Relaxed surfaces of CdHg2Se3 (Imm2)

Miller indices refer to the conventional cell with roughly a = 4.3 Å, b = 13.0 Å, c = 6.1 Å. A slab's termination, or an adsorbate's site, needn't be the most stable one. Unless it was free, the lattice is the bulk crystal's, which may come from another functional.

A (132) slab (5 Cd, 10 Hg and 15 Se atoms), relaxed in r2SCAN+rVV10 with the first 6 atoms held:
30
Lattice="7.5046 0 0 -0.0056 10.6235 0 0 0 23.0757" pbc="T T F"
Hg 7.499 0.004 11.538
Hg 2.5 3.545 11.542
Se 5.007 4.443 11.525
Cd 4.993 7.082 11.545
Se 7.484 7.967 11.539
Se 2.505 0.885 11.551
Se 2.53 0.859 6.987
Se 5.085 4.371 7.032
Se 0.037 7.963 6.983
Hg 2.832 3.329 7.76
Hg 5.32 6.844 7.76
Cd 0.286 10.423 7.752
Hg 3.629 0.061 9.224
Hg 1.152 7.171 9.219
Cd 6.202 3.582 9.287
Se 6.176 0.936 9.407
Se 1.186 4.487 9.413
Se 3.694 8.01 9.431
Se 3.676 8.001 13.65
Se 6.189 0.941 13.669
Se 1.165 4.477 13.665
Cd 3.705 0.023 13.799
Hg 6.125 3.62 13.854
Hg 1.126 7.156 13.851
Cd 2.787 3.323 15.309
Hg 5.298 6.871 15.344
Hg 0.341 10.424 15.323
Se 2.601 0.849 16.037
Se 5.014 4.4 16.096
Se 0.029 7.957 16.096

A (010) slab (2 Cd, 4 Hg and 6 Se atoms), relaxed in r2SCAN+rVV10:
12
Lattice="4.3386 0 0 0 6.1289 0 0 0 25.2027" pbc="T T F"
Se 2.169 1.514 6.993
Hg 0 0.344 7.822
Cd 2.169 3.004 9.142
Se 0 4.473 9.493
Se 2.169 1.452 11.377
Hg 0 6.067 11.726
Hg 2.169 3.003 13.477
Se 0 4.517 13.826
Se 2.169 1.408 15.71
Cd 0 6.068 16.06
Hg 2.169 3.408 17.38
Se 0 4.578 18.21

A (130) slab (10 Cd, 20 Hg and 30 Se atoms), relaxed in r2SCAN+rVV10:
60
Lattice="6.1289 0 0 0 18.393 0 0 0 29.7124" pbc="T T F"
Hg 6.118 9.205 8.504
Hg 0.023 15.321 8.496
Cd 6.117 3.073 8.576
Se 4.39 4.825 8.638
Se 1.729 7.484 8.642
Se 4.374 10.924 8.65
Se 1.739 13.573 8.633
Se 4.432 17.062 8.646
Se 1.706 1.314 8.659
Hg 3.06 3.068 10.203
Hg 6.127 6.138 10.246
Cd 3.061 9.194 10.236
Hg 6.12 12.261 10.243
Hg 3.076 15.32 10.212
Cd 0.015 18.374 10.261
Se 4.646 1.572 11.774
Se 1.513 4.567 11.797
Se 4.598 7.699 11.794
Se 1.499 10.677 11.787
Se 4.627 13.831 11.808
Se 1.505 16.812 11.796
Hg 3.078 0.008 13.226
Hg 3.046 12.253 13.233
Cd 3.072 6.125 13.251
Hg 0.016 3.061 13.425
Hg 6.111 9.189 13.418
Cd 0.011 15.321 13.39
Se 1.53 7.589 14.844
Se 4.617 16.904 14.842
Se 1.553 1.474 14.871
Se 4.575 4.641 14.853
Se 4.594 10.79 14.869
Se 1.511 13.737 14.859
Cd 3.076 3.058 16.323
Hg 3.046 9.189 16.294
Hg 3.08 15.318 16.287
Hg 6.11 6.126 16.479
Cd 0.007 12.254 16.461
Hg 0.013 18.371 16.486
Se 4.57 1.567 17.916
Se 1.562 4.548 17.905
Se 4.564 7.702 17.925
Se 1.534 10.68 17.918
Se 4.577 13.811 17.915
Se 1.581 16.806 17.939
Cd 3.079 0.004 19.451
Hg 0.012 3.059 19.5
Hg 3.055 6.118 19.47
Cd 6.126 9.185 19.477
Hg 3.063 12.241 19.466
Hg 6.125 15.311 19.509
Se 1.367 1.317 21.066
Se 4.803 4.805 21.079
Se 1.309 7.455 21.063
Se 4.794 10.895 21.071
Se 1.325 13.553 21.075
Cd 3.052 15.305 21.137
Se 4.77 17.065 21.054
Hg 3.088 3.057 21.216
Hg 3.053 9.174 21.208

A (100) slab (5 Cd, 10 Hg and 15 Se atoms), relaxed in r2SCAN+rVV10:
30
Lattice="6.1289 0 0 0 12.9957 0 0 0 23.0572" pbc="T T F"
Se 4.6 2.158 6.962
Se 4.54 6.498 7.027
Se 4.6 10.837 6.962
Cd 5.812 0 7.722
Hg 5.785 4.344 7.741
Hg 5.785 8.652 7.741
Hg 3.25 2.158 9.207
Hg 3.25 10.837 9.207
Cd 3.184 6.498 9.286
Se 1.65 0 9.392
Se 1.666 4.322 9.398
Se 1.666 8.673 9.398
Cd 0.103 0 11.529
Se 4.64 2.132 11.529
Hg 0.055 4.303 11.529
Se 4.647 6.498 11.529
Hg 0.055 8.693 11.529
Se 4.64 10.864 11.529
Se 1.65 0 13.665
Se 1.666 4.322 13.659
Se 1.666 8.673 13.659
Hg 3.25 2.158 13.85
Cd 3.184 6.498 13.771
Hg 3.25 10.837 13.85
Cd 5.812 0 15.335
Hg 5.785 4.344 15.316
Hg 5.785 8.652 15.316
Se 4.54 6.498 16.03
Se 4.6 2.158 16.096
Se 4.6 10.837 16.096

A (001) slab (10 Cd, 20 Hg and 30 Se atoms), relaxed in r2SCAN+rVV10 with the first 30 atoms held:
60
Lattice="8.6772 0 0 4.3386 12.9957 0 0 0 29.7095" pbc="T T F"
Se 4.339 2.154 11.794
Se 8.677 2.154 11.794
Se 4.339 6.498 11.765
Se 8.677 6.498 11.765
Se 4.339 10.842 11.794
Se 8.677 10.842 11.794
Cd 0 0 13.326
Cd 4.339 0 13.326
Hg 4.339 4.335 13.319
Hg 8.677 4.335 13.319
Hg 4.339 8.66 13.319
Hg 8.677 8.66 13.319
Se 2.169 0 14.829
Se 6.508 0 14.829
Se 2.169 4.344 14.859
Se 6.508 4.344 14.859
Se 6.508 8.652 14.859
Se 10.847 8.652 14.859
Hg 2.169 2.162 16.383
Hg 6.508 2.162 16.383
Cd 2.169 6.498 16.391
Cd 6.508 6.498 16.391
Hg 6.508 10.833 16.383
Hg 10.847 10.833 16.383
Se 4.339 2.154 17.923
Se 8.677 2.154 17.923
Se 4.339 6.498 17.894
Se 8.677 6.498 17.894
Se 4.339 10.842 17.923
Se 8.677 10.842 17.923
Hg 4.339 4.351 8.514
Hg 8.677 8.645 8.514
Cd 0 0 8.552
Se 2.457 0 8.622
Se 6.22 0 8.622
Se 1.891 4.345 8.649
Se 6.786 4.345 8.649
Se 6.23 8.651 8.649
Se 11.124 8.65 8.649
Hg 2.172 2.151 10.225
Hg 6.505 2.151 10.225
Cd 2.169 6.498 10.241
Cd 6.508 6.498 10.241
Hg 6.511 10.845 10.225
Hg 10.844 10.845 10.225
Cd 0 0 19.474
Cd 4.339 0 19.473
Hg 4.355 4.334 19.472
Hg 8.679 4.335 19.472
Hg 4.337 8.661 19.472
Hg 8.661 8.661 19.472
Se 6.508 0.248 21.043
Se 6.508 12.747 21.043
Se 6.516 4.041 21.065
Se 2.177 4.647 21.066
Cd 6.508 6.498 21.147
Se 10.839 8.349 21.066
Se 6.5 8.955 21.065
Hg 2.174 2.198 21.187
Hg 10.842 10.798 21.187

A (112) slab (5 Cd, 10 Hg and 15 Se atoms), relaxed in r2SCAN+rVV10 with the first 10 atoms held:
30
Lattice="7.5046 0 0 -2.4936 9.3674 0 0 0 25.859" pbc="T T F"
Hg 5.008 1.34 11.288
Se 1.266 8.358 11.295
Se 4.996 6.363 12.11
Hg -1.246 8.704 12.106
Se 1.264 4.364 12.908
Cd 2.505 6.693 12.931
Hg -1.242 4.688 13.746
Se 5.014 2.339 13.753
Se 1.239 0.344 14.568
Hg 2.502 2.685 14.564
Se 0.02 8.87 7.016
Se 3.741 6.96 7.754
Hg 3.231 1.465 8.261
Cd -2.21 8.887 8.363
Se 0.041 4.92 8.561
Hg 1.379 7.167 8.873
Hg 5.272 5.727 9.489
Se 3.792 3.253 9.848
Se 0.031 1.071 10.443
Cd 1.157 3.523 10.423
Se 2.274 7.843 15.32
Cd 6.274 0.673 15.417
Se -1.479 5.786 16.185
Hg 3.244 5.751 16.37
Hg -0.326 8.236 16.583
Cd -0.136 3.819 17.128
Se 2.476 3.483 17.153
Se 6.68 1.452 17.923
Hg 4.329 0.864 18.405
Se -0.154 8.963 18.998

A (112) slab (5 Cd, 10 Hg and 15 Se atoms), relaxed in r2SCAN+rVV10 with the first 10 atoms held:
30
Lattice="7.5046 0 0 -2.4936 9.3674 0 0 0 25.8552" pbc="T T F"
Se 0.01 1.016 11.268
Cd 1.251 3.345 11.292
Hg 5.008 1.34 12.106
Se 1.266 8.358 12.113
Se 4.996 6.363 12.928
Hg -1.246 8.704 12.924
Se 1.264 4.364 13.726
Cd 2.505 6.693 13.749
Se 5.014 2.339 14.571
Hg -1.242 4.688 14.564
Se 6.113 1.561 7.073
Se -0.117 8.971 7.759
Hg -0.611 3.505 8.314
Hg 3.828 1.559 8.494
Se 3.716 6.999 8.464
Cd 4.985 9.306 8.799
Hg 1.419 7.704 9.475
Se 0.011 5.257 9.914
Hg 4.817 5.777 10.388
Se 3.779 3.153 10.53
Se 1.109 0.507 15.326
Hg 2.582 2.782 15.499
Se 2.35 7.935 16.099
Hg -0.366 7.774 16.383
Cd 6.203 0.915 16.523
Se -1.437 5.601 17.099
Hg 3.019 5.811 17.216
Se 2.647 3.52 18.063
Cd 0.031 3.579 18.129
Se 6.125 1.67 18.908
